Relaxed structures from a DFT study of the aqueous cleavage of the Al-N bond of [Al(OH)3-NH2]⁻ (a cluster model of AlN in an alkali) by water; 3 further explicit waters, hydrolysis

They can include metastable forms and fragments. Learned potentials proposed many of the starting structures.

The reactants' complex (1 Al, 13 H, 1 N and 7 O atoms, charge -1, singlet), relaxed in B3LYP-D4 in a continuum of water:
22
pbc="F F F"
O 0.66 0.508 1.21
Al -0.251 1.152 -0.234
O -0.815 0.044 -1.563
O -0.184 2.93 -0.52
N 1.612 1.056 -1.201
O -2.249 -1.549 1.179
O 2.04 -1.713 0.806
O -0.22 -2.466 -0.696
O -1.93 1.089 0.589
H 0.075 0.33 1.958
H -1.776 -0.062 -1.558
H -0.976 3.394 -0.218
H 1.57 1.427 -2.153
H 2.333 1.592 -0.711
H -1.576 -1.96 0.598
H -2.159 -0.574 0.993
H 1.547 -0.86 1.013
H 0.601 -2.331 -0.172
H -0.396 -1.568 -1.086
H 1.964 0.099 -1.276
H 2.131 -2.168 1.656
H -2.003 1.63 1.387

The products' complex (1 Al, 13 H, 1 N and 7 O atoms, charge -1, singlet), relaxed in B3LYP-D4 in a continuum of water:
22
pbc="F F F"
O -0.68 1.193 -3.457
Al -0.219 0.526 -1.889
O 0.282 -1.151 -2.157
O -1.542 0.524 -0.71
N -0.239 0.672 2.807
O 1.134 1.395 -1.143
O -1.624 -1.638 0.961
O 1.076 -2.22 0.241
O 1.983 0.24 1.2
H -1.06 2.082 -3.467
H -0.32 -1.725 -2.65
H -1.787 1.366 -0.305
H -0.157 0.565 3.82
H -0.876 -0.058 2.474
H 1.861 1.658 -1.724
H 1.222 0.436 1.819
H -0.703 1.569 2.643
H -1.657 -0.84 0.375
H -0.706 -1.961 0.828
H 1.47 -1.41 0.644
H 1.73 0.69 0.355
H 0.814 -1.913 -0.664

A reactant or product on its own (1 Al, 4 H and 4 O atoms, charge -1, singlet), relaxed in B3LYP-D4 in a continuum of water:
9
pbc="F F F"
O -1.053 -1.448 -0.088
Al -0.098 0.043 -0.108
O 1.549 -0.21 0.496
O -0.185 0.515 -1.809
O -0.783 1.353 0.867
H -1.093 -1.93 0.748
H 2.028 -0.967 0.133
H 0.268 1.33 -2.061
H -0.633 1.314 1.821
